Relaxed structures: P63/mmc Zr(10-11) on Pnnm CuSe2(010)

2 cells of Zr(10-11) on 2 of CuSe2(010), with [1-210] along [101]; the film is strained by +2.9% and −4.0% in the plane and +0.3% along its normal. The learned potential PET-MAD placed the film on the substrate, for up to three pairs of terminations. DFT then relaxed up to 6 Å on each side of the interface, with the rest of the substrate held and the rest of the film rigid, and the same atoms of each slab alone.

The interface (Cu8Se16Zr20), relaxed in r2SCAN+rVV10:
44
Lattice="3.7371 5.006 0 -3.7371 5.006 0 0 0 38.4" pbc="T T F"
Se -0.009 3.913 7.658
Se -0.009 8.919 7.658
Cu -1.877 2.552 8.57
Cu 1.86 2.552 8.57
Se -0.006 0.889 8.931
Se -0.006 5.895 8.931
Se -1.874 3.469 10.85
Se 1.863 3.469 10.85
Cu -0.007 0.02 11.482
Cu -0.007 5.026 11.482
Se -1.872 6.569 12.212
Se 1.865 6.569 12.212
Se -0.005 9.096 14.005
Se -0.003 4.113 14.051
Cu -1.896 2.539 14.537
Cu -1.849 7.522 14.495
Se -0.006 1.113 15.291
Se 0.005 6.072 15.409
Cu 0.033 9.915 17.225
Cu 0.035 4.697 17.325
Se -1.885 3.409 17.665
Se 1.959 3.426 17.829
Se 0.19 1.183 19.339
Se 0.215 5.941 19.377
Zr 0.075 8.554 19.643
Zr 0.601 3.547 20.474
Zr -1.634 5.858 21.24
Zr 2.114 6.197 21.268
Zr -0.969 8.596 22.901
Zr 0.598 1.481 23.436
Zr -1.677 3.452 23.461
Zr 0.303 5.614 23.601
Zr 0.589 3.453 25.681
Zr 2.458 5.956 25.681
Zr -1.883 5.479 26.034
Zr -0.015 7.982 26.034
Zr -1.458 3.059 28.146
Zr 0.411 5.562 28.146
Zr 1.73 2.639 28.554
Zr 3.599 5.142 28.554
Zr -1.528 5.148 30.535
Zr 0.341 7.651 30.535
Zr -0.266 2.282 30.813
Zr 1.603 4.785 30.813

The strained slab of P63/mmc Zr(10-11) alone (Zr20), relaxed in r2SCAN+rVV10:
20
Lattice="3.7371 5.006 0 -3.7371 5.006 0 0 0 23.04" pbc="T T F"
Zr -2.879 4.238 6.54
Zr -1.007 6.736 6.546
Zr 0.285 3.81 6.851
Zr 2.15 6.313 6.854
Zr 0.777 1.28 8.848
Zr 2.647 3.781 8.847
Zr -1.657 3.336 9.196
Zr 0.212 5.836 9.201
Zr 0.63 3.443 11.341
Zr 2.498 5.946 11.341
Zr -1.842 5.468 11.694
Zr 0.026 7.971 11.694
Zr -1.417 3.048 13.806
Zr 0.452 5.551 13.806
Zr 1.771 2.629 14.214
Zr 3.64 5.132 14.214
Zr -1.487 5.137 16.195
Zr 0.382 7.64 16.195
Zr -0.225 2.271 16.473
Zr 1.644 4.774 16.473
